Relaxed structures: amorphous Si81Zr19 oxynitride with 65% N

A learned potential made each cell by melting and quenching, and DFT then relaxed it at 0 K.

A cell of the glass, with its volume free (N40O20Si32Zr8), relaxed in r2SCAN+rVV10:
100
Lattice="10.716 0 0 0 10.716 0 0 0 10.716" pbc="T T T"
Si 7.072 10.267 0.153
Si 1.416 0.753 0.595
Zr 3.802 6.491 0.666
N 1.073 9.757 0.69
N 7.949 1.036 0.921
N 0.042 1.781 0.907
Zr 1.336 3.68 0.853
N 10.355 5.229 0.964
N 5.062 1.751 1.058
Si 6.742 2.293 1.105
N 3.659 8.665 1.124
O 4.725 4.915 1.416
O 1.563 7.197 1.394
N 6.408 9.574 1.583
Si 2.001 8.754 1.679
N 2.32 1.691 1.762
Si 0.488 6.124 2.114
Si 4.906 9.197 2.22
Si 3.978 1.45 2.341
N 6.997 3.524 2.259
Si 5.377 4.048 2.595
N 1.61 4.883 2.619
Zr 8.075 10.017 2.853
N 4.157 10.566 2.984
O 9.933 0.027 3.196
Zr 0.364 1.541 3.232
O 4.938 7.812 3.237
N 1.832 9.041 3.342
N 4.535 2.7 3.378
O 8.166 8.158 3.443
N 10.572 7.016 3.505
N 9.66 3.193 3.613
Si 8.048 3.79 3.62
O 8.24 5.435 3.794
O 5.199 4.944 3.978
O 7.082 0.394 4.135
Si 2.952 10.102 4.103
Si 1.936 5.201 4.247
Si 8.912 6.899 4.156
Si 1.112 7.885 4.411
N 2.051 0.719 4.514
N 2.528 6.791 4.543
Si 4.14 7.447 4.623
Si 4.379 3.706 4.74
O 2.816 4.039 4.877
N 7.165 3.037 4.976
Si 10.35 3.756 5.088
O 0.584 5.065 5.158
O 0.562 2.437 5.302
N 3.84 9.09 5.26
Si 6.747 1.361 5.366
N 8.751 7.181 5.839
O 4.81 6.601 5.896
Si 1.449 1.233 5.965
N 0.873 8.411 6.049
O 6.599 9.202 5.985
N 5.226 0.882 6.161
Si 5.095 9.817 6.315
N 4.73 3.646 6.424
N 9.366 3.992 6.396
Si 8.021 3.03 6.489
O 0.301 0.295 6.636
O 7.838 1.404 6.651
Si 7.774 8.306 6.692
Si 4.506 5.319 7.027
Si 10.668 9.469 6.997
N 2.573 1.723 7.091
Si 4.293 2.08 7.084
Zr 2.833 7.912 7.185
O 8.928 9.506 7.243
N 2.952 5.815 7.484
Zr 8.804 5.766 7.499
N 4.489 9.11 7.694
O 7.397 3.782 7.807
N 7.367 7.361 7.989
O 5.544 5.462 8.244
N 0.058 9.323 8.709
Si 2.455 1.87 8.812
N 4.186 2.108 8.815
Zr 1.572 5.069 8.757
N 10.316 5.711 8.875
Si 6.468 6.532 9.131
Si 9.218 9.924 9.089
N 2.49 8.305 9.204
O 9.423 0.834 9.319
Si 7.536 3.766 9.444
N 1.563 3.148 9.46
N 2.069 0.468 9.714
Zr 4.518 9.08 9.697
Si 1.43 9.524 9.681
N 5.797 0.036 9.82
N 7.75 5.462 9.751
Si 5.243 1.626 10.019
N 9.059 3.373 10.124
N 6.464 2.801 10.183
N 5.307 7.212 10.167
N 8.219 9.275 10.195
Si 9.46 5.099 10.264
O 2.422 5.295 10.56
Si 9.317 1.76 10.673
